Relaxed structures from a DFT study of these cases:
- N on O's site with added F near the interface of amorphous Al2O3 on amorphous InGaZnO4
- N on O's site near the interface of amorphous Al2O3 on amorphous InGaZnO4

They can include metastable forms and reference structures, such as a clean host or a free molecule. Learned potentials proposed many of the starting structures, and made any amorphous part.

A periodic cell (Al52FGa20In20NO157Zn20, charge +1, net moment 1 μB), relaxed in HSE06:
271
Lattice="11 0 0 0 11 0 0 0 25.6374" pbc="T T T"
O 7.551 9.452 0.235
O 0.244 9.899 0.227
Ga 8.289 3.737 0.289
In 2.569 3.95 0.473
O 5.672 7.179 0.626
Zn 6.911 0.222 0.685
Zn 3.525 0.553 0.679
In 9.387 9.075 1.032
Ga 5.669 5.3 1.052
O 8.962 5.315 1.06
In 10.932 6.13 1.142
In 3.563 7.511 1.064
O 1.379 7.705 1.13
O 5.823 3.231 1.173
O 3.818 5.386 1.301
O 3.053 2.221 1.647
O 9.072 2.676 1.607
Zn 10.981 2.894 1.607
O 3.311 9.835 1.616
O 0.375 0.96 1.716
Zn 1.434 9.649 1.811
O 0.895 4.487 2.185
O 5.801 0.304 2.367
O 9.618 7.541 2.51
O 8.749 10.587 2.453
Ga 5.772 2.132 2.573
O 6.362 5.582 2.845
Zn 8.417 5.81 2.894
Ga 10.315 0.312 3.042
O 4.272 7.712 3.065
Ga 2.821 2.047 3.438
Zn 8.824 2.886 3.495
O 0.356 9.744 3.463
In 4.223 9.901 3.49
O 1.016 6.727 3.729
O 7.125 2.111 3.832
O 4.573 2.707 3.891
Zn 4.956 4.714 3.946
Ga 10.702 7.999 3.934
Ga 1.318 4.888 3.963
In 7.315 10.933 4.099
O 2.895 0.404 4.203
O 9.304 4.574 4.236
Zn 2.841 7.134 4.225
In 5.995 7.352 4.253
O 1.612 3.033 4.354
O 10.08 1.475 4.451
O 5.969 9.408 4.45
O 3.184 5.209 4.581
O 7.869 6.935 4.983
Zn 1.544 10.215 4.992
O 2.901 8.855 5.076
Ga 5.707 2.47 5.486
O 6.143 4.28 5.522
O 8.669 10.093 5.472
Zn 0.117 2.972 5.643
O 10.59 8.181 5.729
O 6.537 0.924 5.931
O 0.84 4.935 5.903
In 8.248 5.046 5.913
O 5.034 6.88 6.101
In 9.715 0.567 6.41
In 2.77 4.106 6.392
In 8.607 8.255 6.532
O 4.15 2.447 6.617
Zn 0.257 6.591 6.668
O 0.754 10.794 6.681
In 3.832 8.347 6.859
Zn 2.751 0.989 7.002
O 9.744 2.617 7.021
O 1.507 2.555 7.144
O 4.099 10.453 7.202
Zn 5.674 5.441 7.311
O 9.381 6.348 7.316
O 1.69 7.75 7.556
In 6.361 10.84 7.63
O 7.446 4.474 7.75
O 7.054 8.838 7.819
Ga 0.78 9.361 7.846
O 8.423 0.468 8.098
O 3.985 4.592 8.081
In 8.074 2.592 8.472
Ga 4.388 2.702 8.57
O 10.118 9.132 8.643
O 6.081 1.958 8.66
In 0.243 3.015 8.75
O 4.13 8.385 8.948
Zn 8.599 5.538 8.956
O 3.272 1.196 9.077
Ga 3.839 10.295 9.085
O 5.881 6.134 9.264
O 1.929 9.825 9.297
Zn 2.207 7.702 9.512
O 9.443 3.802 9.596
In 6.218 8.159 9.611
O 10.921 1.198 9.712
O 5.64 10.466 9.66
O 1.664 3.946 9.923
Ga 4.418 5.281 9.929
In 9.356 10.907 9.898
Ga 10.017 7.988 10.144
Zn 1.637 0.518 10.184
O 8.446 7.033 10.199
O 4.425 3.456 10.364
O 0.504 6.995 10.362
Zn 6.138 1.222 10.525
O 8.089 1.456 10.582
O 3.167 6.462 10.671
Ga 2.781 3.047 11.178
O 9.803 9.442 11.321
In 1.118 5.369 11.501
In 9.312 2.76 11.603
O 5.723 8.538 11.651
O 2.161 1.431 11.761
Ga 4.061 7.635 11.877
O 3.243 9.4 11.917
Zn 8.092 6.24 11.972
O 0.043 3.632 12.14
O 5.175 5.954 12.146
O 5.316 1.152 12.239
O 8.33 4.4 12.442
Zn 4.993 10.271 12.414
O 2.674 4.31 12.468
N 6.299 6.392 12.725
O 10.117 1.192 12.946
Ga 9.805 9.013 13.141
Ga 0.974 1.287 13.165
O 8.399 7.815 13.231
Ga 2.225 9.132 13.431
Zn 3.872 5.198 13.544
O 3.323 7.31 13.537
O 0.536 8.272 13.484
O 0.501 5.618 13.593
Ga 5.907 1.974 13.712
Ga 6.591 8.112 13.696
F 5.46 3.764 13.8
Al 0.109 3.955 13.882
O 7.669 2.311 14.033
O 1.505 10.769 14.03
Al 8.056 4.058 14.12
O 6.165 9.932 14.051
O 1.113 2.627 14.387
Al 0.604 6.934 14.677
O 9.53 9.958 14.668
In 9.278 1.057 14.902
O 9.635 3.825 14.883
O 7.471 5.452 15.077
O 3.073 9.183 15.156
O 5.27 1.366 15.348
O 4.124 5.654 15.432
Al 3.644 7.483 15.412
O 5.726 7.526 15.383
Al 6.139 10.799 15.614
O 1.966 6.687 15.722
O 10.182 7.176 15.66
Al 1.944 10.404 15.774
O 3.087 3.384 15.928
Al 5.834 5.676 15.899
Al 9.831 8.924 16.09
O 7.751 0.254 16.212
Al 1.424 2.505 16.171
Al 2.467 5.018 16.232
Al 8.616 6.445 16.151
O 2.27 0.982 16.37
O 8.194 8.208 16.418
O 0.462 9.604 16.446
O 10.569 1.846 16.458
Al 4.586 2.672 16.464
O 0.733 4.235 16.452
Al 9.912 3.548 16.736
O 5.786 4.01 16.71
O 5.51 9.71 16.83
Al 6.516 8.188 16.975
O 8.104 2.719 17.235
O 8.941 5.062 17.225
O 3.922 7.634 17.349
O 6.713 6.314 17.395
Al 7.306 4.221 17.628
O 2.708 10.114 17.722
Al 7.872 1.073 17.787
Al 4.184 9.279 17.899
O 4.307 1.867 17.981
O 2.597 5.203 17.974
Al 2.629 1.003 18.218
O 1.541 2.502 18.163
Al 0.963 9.523 18.162
Al 2.748 6.86 18.445
O 10.29 3.434 18.575
Al 1.133 4.277 18.582
O 1.367 7.893 18.632
O 10.181 9.029 18.624
O 6.481 0.467 18.693
O 9.32 0.738 18.744
Al 10.883 1.739 18.74
O 6.718 8.431 18.749
O 0.856 0.151 18.893
O 0.09 5.697 18.902
Al 7.198 6.718 19.178
O 7.449 4.656 19.342
Al 9.447 4.98 19.258
Al 10.674 7.373 19.318
O 8.925 6.763 19.36
Al 5.112 1.429 19.526
O 4.549 9.295 19.67
Al 9.472 10.252 19.689
Al 6.374 9.91 19.835
O 3.349 0.798 19.934
O 3.474 6.723 20.038
O 1.842 4.232 20.356
O 5.948 6.326 20.372
O 0.425 1.86 20.52
O 5.967 2.743 20.484
O 7.986 10.124 20.537
Al 0.951 0.148 20.776
Al 6.139 4.562 20.802
Al 4.866 7.713 20.799
O 5.579 0.289 20.934
O 2.022 9.7 20.867
O 9.755 4.665 20.986
O 0.084 7.412 21.042
Al 3.728 10.363 21.009
Al 2.935 5.426 21.092
O 10.413 10.339 21.129
Al 1.291 2.986 21.482
O 6.218 8.725 21.489
O 4.365 4.517 21.653
Al 6.593 1.615 21.833
Al 0.06 5.729 21.846
Al 1.636 8.128 21.794
O 3.623 8.307 22.019
O 1.838 6.267 22.189
Al 7.59 9.587 22.168
O 8.242 2.313 22.26
O 7.164 4.816 22.317
Al 8.84 4.156 22.412
O 2.67 2.415 22.508
O 0.986 0.4 22.583
O 0.463 3.972 22.653
O 3.851 10.915 22.794
Al 4.13 3.307 22.916
Al 10.586 10.198 22.908
O 7.012 0.084 23.046
O 9.049 9.043 23.027
O 5.587 2.326 23.146
O 9.789 5.892 23.131
Al 2.451 0.827 23.327
O 0.741 8.807 23.292
O 5.023 6.472 23.558
Al 4.142 7.94 23.641
Al 6.555 5.751 23.7
Al 5.349 10.85 23.749
Al 9.277 7.423 23.775
Al 8.665 1.679 23.872
O 9.968 0.508 24.201
O 9.297 3.509 24.2
O 7.572 7.14 24.195
Al 0.076 3.93 24.329
O 5.362 9.139 24.256
O 4.051 3.458 24.679
O 2.827 8.056 24.777
O 2.124 0.529 24.988
Al 5.701 2.633 25.03
Al 1.032 8.376 25.019
O 6.667 4.601 25.092
O 7.485 1.95 25.193
O 0.988 5.125 25.224
O 10.255 7.643 25.244
Al 6.547 8.206 25.183
O 5.189 0.801 25.257
O 0.562 2.568 25.331
Al 0.411 0.739 25.486

A periodic cell (Al52FGa20In20NO157Zn20), relaxed in HSE06:
271
Lattice="11 0 0 0 11 0 0 0 25.6374" pbc="T T T"
O 7.574 9.444 0.216
O 0.259 9.888 0.228
Ga 8.292 3.736 0.31
In 2.577 3.927 0.483
Zn 6.901 0.207 0.614
O 5.693 7.175 0.635
Zn 3.549 0.511 0.658
In 3.573 7.491 1.042
In 9.402 9.041 1.041
Ga 5.681 5.292 1.075
O 8.975 5.3 1.099
In 10.947 6.108 1.149
O 1.382 7.684 1.106
O 5.843 3.194 1.175
O 3.829 5.377 1.272
O 3.069 2.179 1.617
O 9.081 2.655 1.606
Zn 10.984 2.861 1.609
O 3.346 9.763 1.56
O 0.398 0.935 1.721
Zn 1.468 9.615 1.806
O 0.93 4.438 2.168
O 5.8 0.223 2.292
Ga 5.827 2.046 2.548
O 9.665 7.502 2.517
O 8.83 10.513 2.486
O 6.382 5.53 2.861
Zn 8.452 5.766 2.963
Ga 10.39 0.254 3.076
O 4.317 7.659 3.058
Ga 2.866 1.967 3.41
In 4.306 9.832 3.427
Zn 8.84 2.822 3.513
O 0.43 9.685 3.481
O 1.072 6.666 3.683
O 7.193 1.943 3.775
O 4.622 2.593 3.869
Ga 1.391 4.824 3.941
Ga 10.765 7.939 3.935
Zn 5.045 4.592 3.996
O 2.93 0.289 4.094
In 7.404 10.824 4.112
Zn 2.885 7.069 4.207
O 1.675 2.962 4.34
O 9.307 4.488 4.289
In 6.004 7.256 4.316
O 6.038 9.315 4.413
O 10.141 1.408 4.484
O 3.255 5.143 4.543
O 7.907 6.845 4.98
Zn 1.644 10.131 5.009
O 2.989 8.764 5.1
Ga 5.705 2.306 5.5
O 6.244 4.071 5.485
O 8.763 10.009 5.508
Zn 0.113 2.946 5.621
O 10.652 8.067 5.731
O 6.569 0.773 5.904
O 0.891 4.861 5.853
In 8.184 4.951 5.956
O 5.142 6.753 6.227
In 2.821 3.969 6.332
In 9.806 0.493 6.463
O 4.145 2.244 6.571
In 8.673 8.159 6.55
Zn 0.297 6.481 6.676
O 0.864 10.679 6.71
In 3.895 8.236 6.884
O 9.711 2.574 7.007
Zn 2.744 0.891 7.088
O 1.489 2.479 7.122
O 9.418 6.244 7.334
O 4.181 10.326 7.255
O 1.763 7.625 7.584
In 6.411 10.697 7.62
Zn 5.606 5.421 7.692
O 7.39 4.476 7.845
O 7.088 8.686 7.832
Ga 0.872 9.246 7.899
O 3.98 4.417 7.973
O 8.44 0.369 8.089
In 8.086 2.544 8.462
O 6.104 1.83 8.606
Ga 4.434 2.672 8.559
O 10.183 9.035 8.633
In 0.264 2.987 8.737
Zn 8.638 5.499 9.006
O 4.22 8.254 8.979
O 3.346 1.099 9.092
Ga 3.925 10.178 9.133
O 2.03 9.697 9.341
O 0.001 1.05 9.447
Zn 2.362 7.483 9.507
O 9.477 3.778 9.582
O 5.882 5.956 9.694
In 6.267 8.022 9.673
O 5.741 10.27 9.733
O 1.648 3.914 9.939
In 9.403 10.886 9.885
Zn 1.667 0.431 10.106
Ga 10.044 7.921 10.148
O 8.408 7.041 10.211
O 4.478 3.305 10.392
O 0.567 6.958 10.375
Zn 6.249 1.103 10.454
O 8.195 1.5 10.498
Ga 4.686 5.107 10.876
O 3.349 6.509 10.88
Ga 2.783 2.967 11.118
O 9.799 9.407 11.289
In 9.251 2.875 11.634
In 1.197 5.374 11.559
O 2.03 1.411 11.671
Zn 7.655 6.299 11.967
O 5.864 8.044 11.969
O 3.385 9.541 12.009
Ga 4.051 7.735 12.053
O 5.704 1.15 12.205
O 0.019 3.732 12.177
O 2.934 4.412 12.252
O 8.359 4.589 12.402
O 5.725 5.273 12.487
Zn 4.794 10.621 12.7
O 10.1 1.271 12.885
Ga 0.941 1.353 13.14
Ga 9.745 9.009 13.102
O 8.273 7.838 13.165
Ga 2.181 9.188 13.45
F 3.83 2.219 13.48
O 0.471 8.317 13.465
Ga 5.791 2.322 13.598
O 3.122 7.45 13.564
N 5.734 4.364 13.672
O 0.668 5.631 13.69
Ga 6.621 8.395 13.742
O 7.659 2.393 13.928
Al 0.03 4.037 13.925
Zn 3.631 4.183 13.983
Al 7.912 4.173 14.046
O 1.464 10.832 14.01
O 6.139 10.124 14.092
O 1.102 2.715 14.348
O 9.445 10.039 14.562
Al 0.571 7.014 14.704
In 9.198 1.18 14.814
O 9.539 3.885 14.854
O 7.558 5.648 15.011
O 5.683 7.522 15.158
O 3.054 9.293 15.178
Al 5.742 5.56 15.303
O 5.389 1.556 15.382
O 3.956 5.751 15.397
Al 3.553 7.54 15.377
O 10.112 7.308 15.628
Al 6.174 10.982 15.654
Al 1.909 10.505 15.762
O 3.078 3.497 15.862
O 1.866 6.867 15.853
Al 9.753 9.06 16.017
Al 1.349 2.583 16.144
O 7.807 0.356 16.234
Al 2.388 5.158 16.233
Al 8.543 6.584 16.182
O 2.25 1.091 16.344
O 8.102 8.368 16.336
O 10.523 1.94 16.41
Al 4.603 2.768 16.448
O 0.703 4.319 16.388
O 0.391 9.738 16.417
O 5.767 4.143 16.522
Al 9.828 3.63 16.705
O 5.493 9.774 16.757
Al 6.422 8.187 16.911
O 8.041 2.887 17.226
O 8.965 5.181 17.211
O 6.802 6.409 17.347
O 3.951 7.719 17.317
Al 7.238 4.463 17.512
O 2.678 10.213 17.694
Al 7.867 1.231 17.778
Al 4.164 9.377 17.841
O 4.277 2.018 17.976
O 2.555 5.274 17.971
O 1.512 2.592 18.13
Al 0.919 9.61 18.125
Al 2.608 1.105 18.192
Al 2.733 6.95 18.391
O 10.277 3.52 18.545
O 6.455 0.572 18.637
Al 1.096 4.357 18.589
O 1.355 7.992 18.612
O 10.163 9.118 18.624
Al 10.866 1.831 18.741
O 6.656 8.507 18.701
O 9.296 0.862 18.758
O 0.83 0.231 18.88
O 0.071 5.783 18.9
Al 7.182 6.812 19.142
Al 9.409 5.068 19.212
O 7.41 4.759 19.284
Al 10.658 7.462 19.31
O 8.909 6.861 19.364
Al 5.109 1.536 19.497
O 4.513 9.39 19.63
Al 9.455 10.351 19.668
Al 6.349 9.989 19.778
O 3.333 0.905 19.897
O 3.455 6.789 19.988
O 1.825 4.286 20.345
O 5.938 6.409 20.356
O 0.421 1.927 20.51
O 5.982 2.818 20.469
O 7.961 10.187 20.49
Al 4.839 7.79 20.747
Al 0.934 0.209 20.765
Al 6.151 4.641 20.768
O 5.561 0.373 20.886
O 9.737 4.722 20.942
O 2.031 9.778 20.868
O 0.085 7.486 21.03
Al 3.726 10.478 20.954
Al 2.93 5.489 21.053
O 10.39 10.412 21.118
Al 1.292 3.04 21.479
O 6.179 8.808 21.451
O 4.353 4.576 21.625
Al 6.593 1.677 21.819
Al 0.043 5.782 21.804
Al 1.646 8.179 21.781
O 3.605 8.292 22.01
Al 7.578 9.63 22.119
O 1.817 6.299 22.16
O 8.256 2.35 22.253
O 7.169 4.856 22.3
Al 8.859 4.21 22.394
O 2.67 2.467 22.504
O 0.977 0.459 22.571
O 0.418 3.997 22.639
O 3.849 10.954 22.753
Al 4.135 3.37 22.904
Al 10.579 10.236 22.894
O 6.985 0.11 23.002
O 9.031 9.07 22.987
O 5.599 2.399 23.126
O 9.769 5.932 23.087
Al 2.451 0.864 23.314
O 0.739 8.852 23.28
O 5.022 6.459 23.591
Al 4.137 7.924 23.625
Al 6.561 5.751 23.709
Al 5.34 10.837 23.709
Al 9.264 7.455 23.75
Al 8.691 1.723 23.866
O 9.968 0.518 24.196
O 9.3 3.538 24.208
O 7.571 7.149 24.186
O 5.355 9.134 24.24
Al 0.086 3.918 24.328
O 4.052 3.471 24.673
O 2.818 8.041 24.752
O 2.136 0.518 24.968
Al 5.705 2.643 25.015
Al 1.029 8.375 25.002
O 6.677 4.601 25.104
O 5.187 0.805 25.203
O 7.492 1.948 25.173
O 0.991 5.111 25.22
O 10.253 7.642 25.219
Al 6.545 8.206 25.178
O 0.565 2.548 25.321
Al 0.427 0.721 25.489

A periodic cell (Al52FGa20In20NO157Zn20, charge -1, net moment 1 μB), relaxed in HSE06:
271
Lattice="11 0 0 0 11 0 0 0 25.6374" pbc="T T T"
O 7.585 9.475 0.242
O 0.259 9.902 0.234
Ga 8.29 3.748 0.298
In 2.588 3.946 0.496
Zn 6.845 0.227 0.582
O 5.704 7.195 0.633
Zn 3.606 0.519 0.673
Ga 5.69 5.311 1.081
O 8.988 5.321 1.055
In 10.96 6.119 1.135
In 3.583 7.525 1.066
O 1.387 7.693 1.098
In 9.409 9.07 1.095
O 5.865 3.227 1.171
O 3.836 5.405 1.286
O 3.342 9.748 1.549
O 3.065 2.201 1.613
O 9.056 2.674 1.601
Zn 10.965 2.86 1.619
O 0.396 0.939 1.725
Zn 1.474 9.628 1.815
O 5.595 0.312 2.114
O 0.911 4.441 2.176
Ga 5.813 2.065 2.544
O 9.694 7.493 2.526
O 8.869 10.477 2.622
O 6.399 5.571 2.864
Zn 8.455 5.755 2.912
Ga 10.436 0.276 3.133
O 4.374 7.713 3.077
Ga 2.891 1.982 3.41
In 4.378 9.889 3.393
Zn 8.828 2.795 3.522
O 0.467 9.686 3.502
O 1.14 6.681 3.683
O 7.158 1.898 3.79
O 4.635 2.638 3.875
Ga 10.81 7.922 3.944
Zn 5.042 4.662 4.014
Ga 1.373 4.827 3.952
O 2.96 0.296 4.078
O 9.24 4.51 4.242
Zn 2.96 7.083 4.264
In 6.096 7.367 4.3
O 6.17 9.441 4.32
O 1.691 2.949 4.356
In 7.622 10.898 4.389
O 10.096 1.471 4.459
O 3.233 5.139 4.552
Zn 1.695 10.113 5.013
O 7.945 6.93 5.066
O 3.062 8.783 5.142
Ga 5.713 2.336 5.514
O 6.208 4.128 5.522
Zn 0.094 2.792 5.631
O 10.699 8.035 5.733
O 0.819 4.806 5.83
O 8.912 10.129 5.828
In 8.236 5.002 5.955
O 6.665 0.889 6.062
O 5.115 6.781 6.098
In 2.762 3.928 6.307
O 4.121 2.232 6.547
Zn 0.317 6.443 6.691
In 8.767 8.194 6.697
O 0.984 10.64 6.758
In 3.952 8.235 6.944
In 9.942 0.408 7.073
Zn 2.76 0.84 7.089
O 9.713 2.513 7.125
O 1.462 2.461 7.165
O 4.215 10.322 7.318
Zn 5.621 5.348 7.409
O 9.443 6.211 7.368
O 1.825 7.545 7.591
O 7.425 4.426 7.796
O 7.046 8.743 7.808
In 6.418 10.775 7.766
O 3.955 4.43 7.929
Ga 0.917 9.146 7.876
O 8.389 0.364 8.497
Ga 4.359 2.675 8.537
O 10.196 8.882 8.476
In 8.008 2.548 8.56
O 6.016 1.87 8.681
In 0.203 3.027 8.767
Zn 8.552 5.514 9.02
O 4.215 8.256 9.046
O 3.305 1.105 9.075
Ga 3.898 10.148 9.204
O 10.902 0.968 9.273
O 5.895 6.049 9.312
O 1.992 9.675 9.357
Zn 2.266 7.485 9.568
O 9.426 3.805 9.658
In 6.307 8.1 9.661
O 5.684 10.348 9.811
Zn 1.614 0.48 9.981
O 1.552 3.915 10.026
Ga 9.983 7.95 10.104
O 8.331 7.075 10.2
O 4.391 3.414 10.348
Ga 4.678 5.25 10.41
O 0.462 6.926 10.412
In 9.348 0.219 10.473
Zn 6.021 1.181 10.598
O 7.907 1.737 10.677
O 3.199 6.387 10.807
Ga 2.762 3.026 11.172
O 9.768 9.377 11.302
O 2.072 1.388 11.59
In 9.091 3.056 11.733
In 1.095 5.338 11.659
O 5.983 8.23 11.912
Zn 7.443 6.426 11.998
Ga 4.24 7.482 12.02
O 3.42 9.316 11.961
O 5.354 5.778 12.089
O 5.208 1.347 12.293
O 10.918 3.642 12.336
O 10.032 1.043 12.386
O 8.108 4.705 12.478
O 2.673 4.18 12.572
Ga 0.821 1.205 12.9
Zn 4.49 10.662 12.899
Ga 9.794 8.978 13.136
O 8.288 7.862 13.251
Ga 2.149 8.953 13.28
O 0.447 8.133 13.409
Zn 4.15 4.904 13.487
O 3.215 7.216 13.509
Ga 5.961 2.182 13.696
O 7.844 2.271 13.742
O 0.5 5.579 13.707
Ga 6.645 8.518 13.725
O 1.196 10.585 13.685
Al 0.061 3.942 14.129
N 5.852 4.044 14.113
Al 7.842 4.168 14.129
O 6.17 10.241 14.071
F 3.411 0.467 14.312
O 0.722 2.278 14.377
O 9.485 10.043 14.6
Al 0.552 6.94 14.735
In 9.316 1.147 14.823
O 9.439 3.78 14.919
O 2.925 9.13 15.046
O 7.58 5.671 15.084
O 5.719 7.591 15.163
Al 3.553 7.478 15.34
Al 1.99 10.604 15.326
O 5.487 1.591 15.431
O 4.065 5.71 15.434
Al 5.837 5.648 15.627
O 10.177 7.319 15.737
Al 6.201 10.989 15.677
O 3.036 3.36 15.81
O 1.908 6.729 15.79
O 0.678 4.222 16.024
Al 1.346 2.488 16.118
Al 2.438 5.02 16.116
Al 9.838 9.09 16.125
O 7.843 0.373 16.234
Al 8.601 6.608 16.192
O 0.509 9.768 16.278
O 2.108 0.961 16.391
Al 4.586 2.787 16.425
O 8.147 8.373 16.367
O 10.478 1.902 16.584
Al 9.777 3.595 16.736
O 5.737 4.143 16.731
O 5.505 9.78 16.749
Al 6.46 8.228 16.875
O 8.956 5.187 17.244
O 8.044 2.883 17.292
O 6.718 6.41 17.322
O 3.934 7.706 17.281
Al 7.251 4.427 17.606
Al 7.879 1.212 17.79
O 2.796 10.23 17.831
O 4.271 1.97 17.934
O 2.494 5.215 17.881
Al 4.214 9.336 17.864
Al 1.051 9.665 17.956
O 1.528 2.614 18.085
Al 2.618 1.067 18.167
Al 2.693 6.908 18.304
O 10.161 9.153 18.43
O 10.328 3.564 18.535
O 1.354 8.016 18.503
O 6.459 0.563 18.631
Al 10.868 1.816 18.636
Al 1.137 4.325 18.687
O 6.646 8.511 18.679
O 0.831 0.22 18.838
O 9.287 0.873 18.791
O 0.125 5.801 18.903
Al 7.181 6.83 19.132
Al 9.448 5.119 19.192
Al 10.7 7.511 19.216
O 7.438 4.819 19.328
O 8.931 6.911 19.285
Al 5.105 1.555 19.47
Al 9.497 10.327 19.605
O 4.55 9.387 19.662
Al 6.369 9.998 19.776
O 3.329 0.961 19.92
O 3.427 6.781 19.923
O 5.93 6.435 20.349
O 5.987 2.853 20.434
O 1.862 4.266 20.371
O 8.002 10.136 20.449
O 0.44 1.935 20.45
Al 0.957 0.216 20.708
Al 4.828 7.806 20.733
Al 6.15 4.673 20.785
O 5.584 0.404 20.871
O 9.744 4.778 20.921
O 2.066 9.791 20.863
Al 3.737 10.523 20.923
Al 2.933 5.517 21.046
O 0.102 7.539 20.957
O 10.429 10.382 21.066
Al 1.282 3.012 21.488
O 6.188 8.821 21.463
O 4.357 4.611 21.629
Al 6.602 1.717 21.796
Al 0.028 5.842 21.765
Al 1.655 8.203 21.758
O 3.598 8.23 22.009
O 1.786 6.307 22.133
Al 7.603 9.641 22.096
O 8.271 2.377 22.232
O 7.194 4.887 22.296
Al 8.891 4.233 22.384
O 0.989 0.486 22.528
O 2.672 2.486 22.528
O 0.371 3.973 22.621
O 3.856 10.951 22.724
Al 4.133 3.403 22.908
Al 10.598 10.256 22.857
O 7.005 0.131 22.969
O 9.05 9.094 22.973
O 5.616 2.459 23.094
O 9.783 5.981 23.065
Al 2.461 0.863 23.307
O 0.75 8.868 23.267
O 5.039 6.463 23.605
Al 4.148 7.922 23.631
Al 6.585 5.774 23.712
Al 5.354 10.839 23.663
Al 8.699 1.737 23.847
Al 9.278 7.49 23.76
O 9.984 0.535 24.164
O 9.302 3.56 24.2
O 7.585 7.179 24.191
O 5.37 9.148 24.234
Al 0.094 3.91 24.322
O 4.065 3.506 24.675
O 2.826 8.052 24.752
O 2.153 0.521 24.966
Al 5.716 2.673 24.994
Al 1.037 8.396 25.002
O 5.179 0.842 25.118
O 7.493 1.962 25.148
O 6.689 4.62 25.095
O 1.006 5.105 25.209
O 10.258 7.671 25.227
Al 6.561 8.233 25.188
O 0.556 2.547 25.327
Al 0.444 0.726 25.495
